Relaxed structures: R-3m PtTe(0001) on P63/mmc BN(0001)

3 cells of PtTe(0001) on 7 of BN(0001), with [1-100] along [5-4-10]; the film is strained by −3.5% and −3.5% in the plane and +5.1% along its normal. The learned potential PET-MAD placed the film on the substrate, for up to three pairs of terminations. DFT then relaxed up to 6 Å on each side of the interface, with the rest of the substrate held and the rest of the film rigid, and the same atoms of each slab alone.

The interface (42 B, 42 N, 12 Pt and 12 Te atoms), relaxed in r2SCAN+rVV10:
108
Lattice="-1.2511 6.5011 0 -5.0046 -4.3341 0 0 0 44.8" pbc="T T F"
B -4.988 -2.889 6.72
N -4.988 -1.444 6.72
N -2.486 -1.444 6.72
B -3.737 -0.722 6.72
B -1.234 -0.722 6.72
N -3.737 0.723 6.72
N -1.235 0.723 6.72
B -4.988 1.445 6.72
B -2.486 1.445 6.72
N -4.988 2.89 6.72
N -2.486 2.89 6.72
B -3.737 3.612 6.72
B -1.234 3.612 6.72
N -1.235 5.057 6.72
N -5.014 -2.898 10.043
B -5.014 -1.454 10.043
B -2.512 -1.454 10.043
N -3.763 -0.732 10.043
N -1.261 -0.731 10.043
B -3.763 0.713 10.043
B -1.261 0.713 10.043
N -5.014 1.436 10.043
N -2.512 1.436 10.043
B -5.014 2.88 10.043
B -2.512 2.88 10.043
N -3.763 3.603 10.043
N -1.261 3.603 10.043
B -1.261 5.047 10.043
B -5.005 -2.889 13.412
N -5.005 -1.445 13.412
N -2.502 -1.445 13.412
B -3.753 -0.722 13.412
B -1.251 -0.722 13.412
N -3.753 0.722 13.412
N -1.251 0.722 13.412
B -5.005 1.445 13.412
B -2.502 1.445 13.412
N -5.005 2.889 13.412
N -2.502 2.889 13.412
B -3.753 3.612 13.412
B -1.251 3.612 13.412
N -1.251 5.056 13.412
N -5.005 -2.889 16.648
B -5.005 -1.445 16.648
B -2.502 -1.445 16.648
N -3.753 -0.722 16.648
N -1.251 -0.722 16.648
B -3.753 0.722 16.648
B -1.251 0.722 16.648
N -5.005 1.445 16.648
N -2.502 1.445 16.648
B -5.005 2.889 16.648
B -2.502 2.889 16.648
N -3.753 3.612 16.648
N -1.251 3.612 16.648
B -1.251 5.056 16.648
B -5.01 -2.888 19.972
N -5.01 -1.443 19.972
N -2.507 -1.443 19.973
B -3.759 -0.721 19.972
B -1.256 -0.721 19.973
N -3.759 0.724 19.973
N -1.256 0.724 19.972
B -5.01 1.446 19.972
B -2.508 1.446 19.973
N -5.01 2.891 19.972
N -2.508 2.891 19.972
B -3.759 3.614 19.972
B -1.257 3.614 19.973
N -1.256 5.058 19.972
B -2.53 2.892 23.247
N -3.781 3.614 23.249
N -1.279 3.613 23.229
N -5.032 -2.888 23.277
B -5.033 -1.443 23.262
B -2.529 -1.443 23.267
N -3.781 -0.721 23.281
N -1.278 -0.721 23.267
B -3.781 0.724 23.278
B -1.278 0.724 23.274
N -5.032 1.445 23.276
N -2.53 1.447 23.27
B -5.032 2.891 23.273
B -1.278 5.057 23.256
Te -2.316 0.103 26.847
Te -4.818 2.993 26.854
Te -1.057 3.716 26.868
Pt -4.397 0.83 28.194
Pt -0.652 1.544 28.191
Pt -3.156 4.441 28.188
Pt -3.99 -1.341 29.734
Pt -2.735 2.276 29.736
Pt -1.484 5.88 29.734
Te -2.317 0.103 31.073
Te -4.82 2.992 31.077
Te -1.064 3.715 31.082
Te -4.444 0.84 33.9
Te -0.69 1.563 33.9
Te -3.193 4.452 33.9
Pt -4.027 -1.328 35.258
Pt -2.775 2.283 35.258
Pt -1.524 5.895 35.258
Pt -2.359 0.115 36.795
Pt -4.861 3.005 36.795
Pt -1.107 3.727 36.795
Te -4.445 0.838 38.151
Te -0.691 1.56 38.151
Te -3.194 4.45 38.151

The strained slab of R-3m PtTe(0001) alone (12 Pt and 12 Te atoms), relaxed in r2SCAN+rVV10:
24
Lattice="-1.2511 6.5011 0 -5.0046 -4.3341 0 0 0 25.6" pbc="T T F"
Te -2.322 0.105 7.161
Te -4.825 2.994 7.161
Te -1.071 3.717 7.161
Pt -4.41 0.828 8.5
Pt -0.657 1.551 8.5
Pt -3.159 4.44 8.5
Pt -3.992 -1.339 10.043
Pt -2.741 2.273 10.043
Pt -1.49 5.885 10.043
Te -2.321 0.105 11.385
Te -4.823 2.994 11.385
Te -1.07 3.716 11.385
Te -4.414 0.836 14.19
Te -0.66 1.558 14.19
Te -3.163 4.448 14.19
Pt -3.997 -1.332 15.547
Pt -2.746 2.279 15.547
Pt -1.494 5.891 15.547
Pt -2.329 0.111 17.084
Pt -4.831 3.001 17.084
Pt -1.078 3.723 17.084
Te -4.415 0.834 18.441
Te -0.662 1.556 18.441
Te -3.164 4.446 18.441
